Relaxed structures from a DFT study of Ta(N(CH3)2)2(NH3) adsorbed on N-terminated ε-TaN(10-11)

They can include metastable forms and reference structures, such as a clean host or a free molecule. Learned potentials proposed many of the starting structures, and made any amorphous part.

A slab (C4H15N51Ta49), relaxed in rev-vdW-DF2 with the first 56 atoms held:
119
Lattice="10.7408 0 0 0 10.4199 0 0 0 27.5" pbc="T T F"
N 3.712 1.023 6
N 9.083 3.628 6
N 3.712 6.233 6
N 9.083 8.838 6
Ta 5.541 0 6.553
Ta 0.17 2.605 6.553
Ta 5.541 5.21 6.553
Ta 0.17 7.815 6.553
Ta 2.224 0 6.961
N 7.594 0.559 6.961
Ta 7.594 2.605 6.961
N 2.224 3.164 6.961
Ta 2.224 5.21 6.961
N 7.594 5.769 6.961
Ta 7.594 7.815 6.961
N 2.224 8.374 6.961
Ta 9.648 0 7.369
Ta 4.277 2.605 7.369
Ta 9.648 5.21 7.369
Ta 4.277 7.815 7.369
N 0.735 1.023 7.922
N 6.106 3.628 7.922
N 0.735 6.233 7.922
N 6.106 8.838 7.922
N 5.292 1.023 8.447
N 10.662 3.628 8.447
N 5.292 6.233 8.447
N 10.662 8.838 8.447
Ta 7.12 0 9
Ta 1.75 2.605 9
Ta 7.12 5.21 9
Ta 1.75 7.815 9
Ta 3.803 0 9.408
N 9.174 0.559 9.408
Ta 9.174 2.605 9.408
N 3.803 3.164 9.408
Ta 3.803 5.21 9.408
N 9.174 5.769 9.408
Ta 9.174 7.815 9.408
N 3.803 8.374 9.408
Ta 0.486 0 9.816
Ta 5.857 2.605 9.816
Ta 0.486 5.21 9.816
Ta 5.857 7.815 9.816
N 2.315 1.023 10.369
N 7.685 3.628 10.369
N 2.315 6.233 10.369
N 7.685 8.838 10.369
N 6.872 1.023 10.894
N 1.501 3.628 10.894
N 6.872 6.233 10.894
N 1.501 8.838 10.894
Ta 8.7 0 11.447
Ta 3.33 2.605 11.447
Ta 8.7 5.21 11.447
Ta 3.33 7.815 11.447
Ta 0.012 7.809 11.844
N 5.39 8.389 11.809
Ta 5.38 0.002 11.854
N 0.018 0.551 11.863
Ta 0.022 2.591 11.852
N 5.383 3.16 11.872
Ta 5.389 5.203 11.865
N 0.011 5.767 11.853
Ta 2.086 0.011 12.276
Ta 7.437 2.61 12.267
Ta 2.075 5.202 12.263
Ta 7.443 7.803 12.262
N 3.893 1.025 12.826
N 9.272 3.623 12.79
N 3.899 6.232 12.811
N 9.279 8.838 12.796
N 8.419 1.008 13.33
N 3.057 8.829 13.3
N 3.052 3.604 13.369
N 8.396 6.184 13.35
Ta 10.354 0.005 13.945
Ta 4.982 2.593 13.948
Ta 10.325 5.223 13.914
Ta 4.972 7.813 13.853
Ta 6.879 10.398 14.237
N 1.633 0.585 14.331
Ta 1.489 2.597 14.273
N 6.995 3.232 14.32
Ta 6.814 5.247 14.32
N 1.597 5.789 14.264
Ta 1.565 7.798 14.299
N 7.001 8.385 14.295
Ta 9.092 2.632 14.594
Ta 9.13 7.818 14.601
Ta 3.636 5.236 14.688
Ta 3.676 10.31 14.737
N 5.4 0.921 15.133
N 10.737 3.583 15.161
N 0.027 8.77 15.163
N 5.343 6.299 15.335
Ta 4.035 7.701 16.388
H 6.73 7.855 16.527
H 1.033 6.101 16.667
N 3.136 5.739 16.794
N 3.547 9.838 16.887
H 1.396 9.708 17.001
N 6.056 8.29 17.192
H 6.266 9.297 17.217
C 1.766 5.628 17.333
H 5.198 0.637 17.416
H 1.478 4.567 17.432
H 5.078 5.093 17.424
H 2.211 8.209 17.406
C 2.309 9.343 17.495
C 4.049 5.151 17.804
C 4.266 0.267 17.862
H 3.658 1.153 18.113
H 3.718 4.125 18.05
H 6.253 7.913 18.127
H 1.707 6.103 18.332
H 2.28 9.547 18.577
H 4.028 5.74 18.747
H 4.473 10.134 18.799

A slab (C4H15N51Ta49), relaxed in rev-vdW-DF2 with the first 56 atoms held:
119
Lattice="10.7408 0 0 0 10.4199 0 0 0 27.5" pbc="T T F"
N 3.712 1.023 6
N 9.083 3.628 6
N 3.712 6.233 6
N 9.083 8.838 6
Ta 5.541 0 6.553
Ta 0.17 2.605 6.553
Ta 5.541 5.21 6.553
Ta 0.17 7.815 6.553
Ta 2.224 0 6.961
N 7.594 0.559 6.961
Ta 7.594 2.605 6.961
N 2.224 3.164 6.961
Ta 2.224 5.21 6.961
N 7.594 5.769 6.961
Ta 7.594 7.815 6.961
N 2.224 8.374 6.961
Ta 9.648 0 7.369
Ta 4.277 2.605 7.369
Ta 9.648 5.21 7.369
Ta 4.277 7.815 7.369
N 0.735 1.023 7.922
N 6.106 3.628 7.922
N 0.735 6.233 7.922
N 6.106 8.838 7.922
N 5.292 1.023 8.447
N 10.662 3.628 8.447
N 5.292 6.233 8.447
N 10.662 8.838 8.447
Ta 7.12 0 9
Ta 1.75 2.605 9
Ta 7.12 5.21 9
Ta 1.75 7.815 9
Ta 3.803 0 9.408
N 9.174 0.559 9.408
Ta 9.174 2.605 9.408
N 3.803 3.164 9.408
Ta 3.803 5.21 9.408
N 9.174 5.769 9.408
Ta 9.174 7.815 9.408
N 3.803 8.374 9.408
Ta 0.486 0 9.816
Ta 5.857 2.605 9.816
Ta 0.486 5.21 9.816
Ta 5.857 7.815 9.816
N 2.315 1.023 10.369
N 7.685 3.628 10.369
N 2.315 6.233 10.369
N 7.685 8.838 10.369
N 6.872 1.023 10.894
N 1.501 3.628 10.894
N 6.872 6.233 10.894
N 1.501 8.838 10.894
Ta 8.7 0 11.447
Ta 3.33 2.605 11.447
Ta 8.7 5.21 11.447
Ta 3.33 7.815 11.447
Ta 0.009 7.808 11.834
N 5.389 8.377 11.821
N 0.017 0.552 11.86
Ta 0.018 2.592 11.851
N 5.382 3.166 11.866
Ta 5.383 5.211 11.865
N 0.008 5.769 11.853
Ta 5.381 10.416 11.855
Ta 2.088 0.02 12.281
Ta 7.436 2.613 12.264
Ta 2.07 5.198 12.26
Ta 7.444 7.803 12.267
N 3.899 1.028 12.825
N 9.266 3.626 12.787
N 3.888 6.237 12.796
N 9.291 8.833 12.8
N 8.417 1.005 13.335
N 3.047 8.823 13.282
N 3.056 3.597 13.369
N 8.382 6.185 13.354
Ta 5.004 2.597 13.94
Ta 10.319 5.231 13.913
Ta 4.962 7.841 13.876
Ta 10.377 0.001 13.951
Ta 6.879 10.399 14.245
N 1.639 0.6 14.332
Ta 1.469 2.603 14.251
N 7.002 3.261 14.315
Ta 6.773 5.279 14.322
N 1.596 5.736 14.274
N 7.019 8.387 14.302
Ta 1.625 7.774 14.38
Ta 9.082 2.634 14.588
Ta 9.137 7.836 14.606
Ta 3.631 5.243 14.679
Ta 3.726 10.281 14.713
N 5.417 0.958 15.124
N 10.714 3.577 15.16
N 0.029 8.78 15.206
N 5.279 6.361 15.299
Ta 3.544 7.694 16.366
H 1.111 5.315 16.734
N 3.233 5.511 16.845
N 3.682 9.839 16.884
H 1.705 0.199 17.009
H 1.059 8.53 17.199
H 5.715 9.294 17.221
H 1.958 3.883 17.34
C 1.957 4.987 17.352
H 5.275 5.379 17.449
C 2.666 0.259 17.541
H 2.992 1.315 17.541
H 5.323 0.55 17.656
N 1.73 7.957 17.742
C 4.934 9.937 17.664
H 4.304 3.918 17.786
C 4.287 5.025 17.765
H 1.259 7.065 17.92
H 1.799 5.285 18.412
H 1.889 8.413 18.648
H 2.518 10.394 18.605
H 4.765 9.625 18.714
H 4.087 5.379 18.797

A slab (C4H15N51Ta49), relaxed in rev-vdW-DF2 with the first 56 atoms held:
119
Lattice="10.7408 0 0 0 10.4199 0 0 0 27.5" pbc="T T F"
N 3.712 1.023 6
N 9.083 3.628 6
N 3.712 6.233 6
N 9.083 8.838 6
Ta 5.541 0 6.553
Ta 0.17 2.605 6.553
Ta 5.541 5.21 6.553
Ta 0.17 7.815 6.553
Ta 2.224 0 6.961
N 7.594 0.559 6.961
Ta 7.594 2.605 6.961
N 2.224 3.164 6.961
Ta 2.224 5.21 6.961
N 7.594 5.769 6.961
Ta 7.594 7.815 6.961
N 2.224 8.374 6.961
Ta 9.648 0 7.369
Ta 4.277 2.605 7.369
Ta 9.648 5.21 7.369
Ta 4.277 7.815 7.369
N 0.735 1.023 7.922
N 6.106 3.628 7.922
N 0.735 6.233 7.922
N 6.106 8.838 7.922
N 5.292 1.023 8.447
N 10.662 3.628 8.447
N 5.292 6.233 8.447
N 10.662 8.838 8.447
Ta 7.12 0 9
Ta 1.75 2.605 9
Ta 7.12 5.21 9
Ta 1.75 7.815 9
Ta 3.803 0 9.408
N 9.174 0.559 9.408
Ta 9.174 2.605 9.408
N 3.803 3.164 9.408
Ta 3.803 5.21 9.408
N 9.174 5.769 9.408
Ta 9.174 7.815 9.408
N 3.803 8.374 9.408
Ta 0.486 0 9.816
Ta 5.857 2.605 9.816
Ta 0.486 5.21 9.816
Ta 5.857 7.815 9.816
N 2.315 1.023 10.369
N 7.685 3.628 10.369
N 2.315 6.233 10.369
N 7.685 8.838 10.369
N 6.872 1.023 10.894
N 1.501 3.628 10.894
N 6.872 6.233 10.894
N 1.501 8.838 10.894
Ta 8.7 0 11.447
Ta 3.33 2.605 11.447
Ta 8.7 5.21 11.447
Ta 3.33 7.815 11.447
N 0.023 0.564 11.844
Ta 0.017 2.596 11.849
Ta 5.396 5.186 11.85
N 5.379 8.367 11.847
N 5.382 3.146 11.859
N 0.012 5.765 11.859
Ta 0.024 7.805 11.859
Ta 5.383 10.409 11.855
Ta 7.435 2.609 12.265
Ta 2.072 5.21 12.263
Ta 7.431 7.809 12.265
Ta 2.074 10.413 12.288
N 3.892 1.014 12.813
N 9.273 3.63 12.803
N 3.915 6.224 12.786
N 9.262 8.836 12.787
N 8.399 1.009 13.339
N 3.05 3.61 13.314
N 8.419 6.22 13.344
N 3.058 8.804 13.355
Ta 10.281 0.036 13.895
Ta 4.978 2.589 13.935
Ta 10.341 5.229 13.943
Ta 4.984 7.805 13.918
Ta 1.51 2.637 14.246
N 6.998 3.186 14.323
Ta 6.877 5.2 14.274
N 1.65 5.775 14.333
Ta 1.542 7.786 14.283
N 6.997 8.372 14.338
Ta 6.854 10.391 14.264
N 1.593 0.603 14.352
Ta 9.086 2.638 14.596
Ta 3.734 5.23 14.592
Ta 9.088 7.861 14.581
Ta 3.677 10.381 14.722
N 5.404 0.958 15.144
N 0.022 3.59 15.176
N 5.378 6.174 15.169
N 0.03 8.833 15.253
Ta 1.019 10.176 16.331
N 3.178 0.08 16.873
H 0.438 2.537 16.879
H 3.277 2.205 17.036
H 3.472 8.405 17.15
H 9.99 7.654 17.22
H 4.926 9.405 17.438
H 4.738 1.354 17.546
N 0.642 1.738 17.512
C 3.637 1.304 17.556
C 3.828 9.356 17.563
N 0.461 9.194 18.021
H 10.531 1.57 18.057
H 1.374 2.043 18.163
C 10.248 8.108 18.19
H 3.309 1.317 18.618
H 3.612 9.386 18.647
H 9.318 8.453 18.681
H 10.676 7.304 18.82
C 0.96 9.593 19.332
H 1.706 10.395 19.258
H 1.437 8.742 19.856
H 0.135 9.95 19.983
